Relaxed structures from a DFT study of an N vacancy in a stack of amorphous Ta2O5 between TiN(001) electrodes

They can include metastable forms and reference structures, such as a clean host or a free molecule. Learned potentials proposed many of the starting structures, and made any amorphous part.

A periodic cell (N64O100Ta40Ti65), relaxed in r2SCAN:
269
Lattice="10.79 0 0 0 10.79 0 -0.1678 -0.109 26.7477" pbc="T T T"
Ti 10.096 0.856 0.037
N 1.407 1.343 0.005
N 3.065 3.812 0.035
Ti 5.133 4.257 0.033
N 0.578 5.483 0.036
Ti 2.712 5.834 0.032
Ti 8.458 9.273 0.04
N 10.5 9.642 0
Ti 5.965 0.06 0.08
N 8.037 0.49 0.067
Ti 7.634 2.569 0.075
N 7.197 4.66 0.059
N 4.72 6.301 0.07
Ti 6.696 6.653 0.077
Ti 0.146 7.568 0.065
Ti 4.261 8.408 0.094
Ti 1.788 10.132 0.086
N 3.875 10.473 0.127
Ti 9.698 3.025 2.033
Ti 8.89 7.116 2.036
N 10.112 0.921 2.114
Ti 1.409 1.359 2.143
N 3.469 1.756 2.108
Ti 5.55 2.137 2.102
N 7.622 2.575 2.136
N 0.983 3.418 2.089
N 5.135 4.231 2.113
Ti 7.235 4.64 2.14
N 9.292 5.072 2.115
Ti 0.572 5.478 2.061
N 2.634 5.888 2.114
Ti 4.687 6.3 2.148
N 6.784 6.728 2.088
N 0.157 7.556 2.132
Ti 2.218 7.957 2.115
Ti 6.351 8.828 2.055
N 8.45 9.208 2.085
Ti 10.513 9.628 2.114
N 1.8 10.056 2.135
N 5.962 0.09 2.157
Ti 8.033 0.51 2.163
Ti 3.035 3.823 2.162
N 4.285 8.388 2.156
Ti 3.882 10.478 2.169
N 1.394 1.331 4.233
N 5.554 2.156 4.244
Ti 7.644 2.578 4.22
N 9.708 3.005 4.205
Ti 0.984 3.335 4.232
N 3.055 3.829 4.228
Ti 5.131 4.231 4.238
N 7.204 4.657 4.213
Ti 2.711 5.915 4.239
N 4.724 6.319 4.235
Ti 6.797 6.748 4.2
N 8.873 7.137 4.2
Ti 0.123 7.644 4.219
N 2.214 7.972 4.236
N 6.377 8.806 4.231
Ti 8.446 9.197 4.208
Ti 1.805 10.046 4.221
Ti 5.969 0.086 4.272
N 8.035 0.495 4.252
Ti 10.105 0.919 4.253
Ti 3.48 1.765 4.269
Ti 9.217 5.058 4.254
Ti 4.302 8.394 4.258
N 10.519 9.637 4.263
N 3.889 10.469 4.283
Ti 8.033 0.499 6.344
Ti 1.398 1.345 6.329
Ti 3.014 3.833 6.294
N 5.129 4.251 6.32
Ti 7.241 4.665 6.29
N 9.288 5.08 6.331
Ti 4.698 6.352 6.339
Ti 8.87 7.142 6.341
N 0.152 7.551 6.346
Ti 2.218 7.959 6.343
N 1.808 10.05 6.341
N 5.974 0.079 6.389
N 10.114 0.916 6.385
N 3.469 1.762 6.36
Ti 5.569 2.143 6.397
N 7.64 2.584 6.354
Ti 9.692 3.012 6.352
N 0.964 3.416 6.358
N 2.638 5.904 6.355
N 6.79 6.741 6.358
N 4.302 8.389 6.404
Ti 6.399 8.826 6.378
N 8.454 9.211 6.388
Ti 3.901 10.451 6.403
Ti 0.56 5.503 6.502
Ti 10.524 9.6 6.457
Ti 5.135 4.337 8.331
N 7.201 4.657 8.313
N 1.401 1.342 8.422
Ti 3.376 1.874 8.405
Ti 7.703 2.647 8.428
N 3.032 3.839 8.374
Ti 9.22 5.068 8.399
Ti 2.676 5.879 8.426
N 8.851 7.133 8.435
N 2.238 7.964 8.42
Ti 1.789 10.036 8.427
Ti 6.124 0.056 8.473
N 8.061 0.524 8.483
Ti 10.091 0.981 8.473
N 5.572 2.198 8.478
N 9.702 3 8.469
Ti 0.954 3.341 8.461
N 4.708 6.318 8.462
Ti 6.777 6.727 8.509
Ti 0.171 7.542 8.471
Ti 4.323 8.3 8.514
N 6.39 8.79 8.502
Ti 8.412 9.153 8.549
N 10.502 9.633 8.507
N 3.901 10.485 8.523
N 0.566 5.459 8.569
O 3.611 1.722 10.44
O 4.845 4.091 10.358
O 6.698 6.189 10.438
O 5.837 0.307 10.508
Ta 5.694 2.273 10.537
O 9.338 5.098 10.529
O 1.814 10.017 10.512
Ta 3.678 10.556 10.523
O 0.247 7.506 10.584
Ta 10.662 9.49 10.566
O 10.398 0.793 10.667
O 7.369 3.207 10.663
O 0.867 3.43 10.659
Ta 0.508 5.56 10.67
O 2.524 5.665 10.729
O 4.28 8.694 10.689
O 8.668 9.216 10.694
Ta 7.712 5.208 11.572
Ta 4.068 5.087 11.743
Ta 0.433 2.026 11.906
O 8.217 6.974 12.342
O 5.424 2.044 12.441
O 4.539 6.742 12.376
O 4.279 10.567 12.528
O 6.029 4.635 12.609
O 0.173 5.302 12.6
O 10.326 9.328 12.574
O 1.475 0.663 12.66
Ta 8.311 8.803 12.661
Ta 4.292 8.578 12.765
O 6.347 9.186 12.767
O 9.732 2.51 12.938
O 2.419 8.79 12.97
O 8.012 0.155 13.132
O 3.381 4.072 13.084
Ta 6.057 0.468 13.238
O 8.366 4.566 13.541
O 1.22 3.145 13.6
Ta 1.087 9.909 13.875
Ta 10.388 4.248 14.064
O 7.092 2.22 14.256
Ta 6.595 4.179 14.432
O 8.679 8.525 14.526
O 10.37 0.251 14.562
O 4.462 8.196 14.618
Ta 8.798 1.221 14.692
Ta 2.701 3.822 14.914
O 6.104 6.011 14.887
O 0.514 8.404 14.946
O 5.516 0.065 14.956
O 9.962 5.931 15.049
O 4.905 3.611 15.27
O 3.347 5.617 15.338
O 2.11 10.522 15.335
O 9.497 2.922 15.497
O 0.936 4.257 15.664
Ta 9.839 7.596 15.756
O 2.878 2.195 15.855
Ta 4.688 6.838 15.915
O 7.886 0.27 15.983
O 7.166 4.152 16.42
O 8.115 7.364 16.847
Ta 6.071 10.594 16.825
Ta 2.161 0.776 16.942
O 0.503 1.593 16.947
O 5.444 8.73 16.976
O 5.785 1.702 17.208
Ta 10.362 3.346 17.316
Ta 5.519 3.51 17.331
O 3.338 7.347 17.288
O 5.664 5.851 17.433
O 9.275 4.951 17.529
O -0.054 7.763 17.531
O 4.088 10.697 17.464
Ta 7.613 5.857 17.712
O 3.684 3.847 17.768
O 1.874 9.746 17.894
Ta 3.674 8.888 18.228
O 1.004 4.042 18.273
O 10.072 10.229 18.443
O 7.222 10.443 18.358
O 9.508 2.635 18.794
O 2.327 1.563 18.857
Ta 0.447 8.779 19.035
O 6.095 3.692 19.112
Ta 2.565 3.734 19.294
O 7.794 6.389 19.522
O 2.427 8.174 19.727
O 4.962 8.912 19.653
Ta 8.591 10.332 19.663
O 2.733 5.407 19.992
O 9.417 8.557 19.996
O 0.361 7.074 20.276
O 6.022 1.053 20.381
O 1.033 10.359 20.366
O 3.839 2.816 20.504
O 9.74 4.82 20.529
Ta 2.12 0.959 20.723
O 9.224 0.961 20.721
Ta 9.293 6.624 20.709
Ta 9.419 2.903 20.78
O 1.211 2.95 20.803
O 7.362 9.576 20.936
Ta 5.72 2.883 20.959
Ta 5.533 10.081 21.005
O 3.659 0.034 21.12
O 7.675 3.156 21.126
Ta 2.174 6.846 21.24
O 5.599 4.522 22.075
O 3.819 6.505 22.116
O 1.112 5.425 22.23
O 8.884 6.818 22.489
O 1.502 1.325 22.617
O 9.986 2.993 22.641
O 5.512 1.968 22.684
O 1.847 8.062 22.68
O 5.45 9.239 22.676
O 10.344 9.818 22.748
Ta 1.351 3.648 22.793
O 3.114 3.913 23.039
Ta 4.635 5.351 23.438
Ta 0.466 0.115 23.724
O 5.849 6.693 24.192
Ta 5.387 1.915 24.547
Ta 9.029 6.95 24.486
O 7.875 8.536 24.465
Ta 5.898 8.767 24.487
Ta 9.333 3.025 24.627
O 0.674 3.419 24.606
O 9.015 5.001 24.588
O 2.839 6.043 24.649
Ta 2.116 7.806 24.572
O 9.924 1.054 24.703
O 7.497 2.48 24.685
O 0.058 7.394 24.67
O 5.856 -0.032 24.768
O 3.574 1.596 24.778
O 5.104 3.949 24.752
O 3.961 8.463 24.76
O 1.611 9.81 24.77
N 8.684 7.042 26.609
N 6.167 8.664 26.636
Ti 3.263 1.62 26.684
N 5.398 2.03 26.731
N 9.537 2.896 26.669
Ti 0.902 3.33 26.721
Ti 9.091 4.972 26.744
N 2.046 7.86 26.713
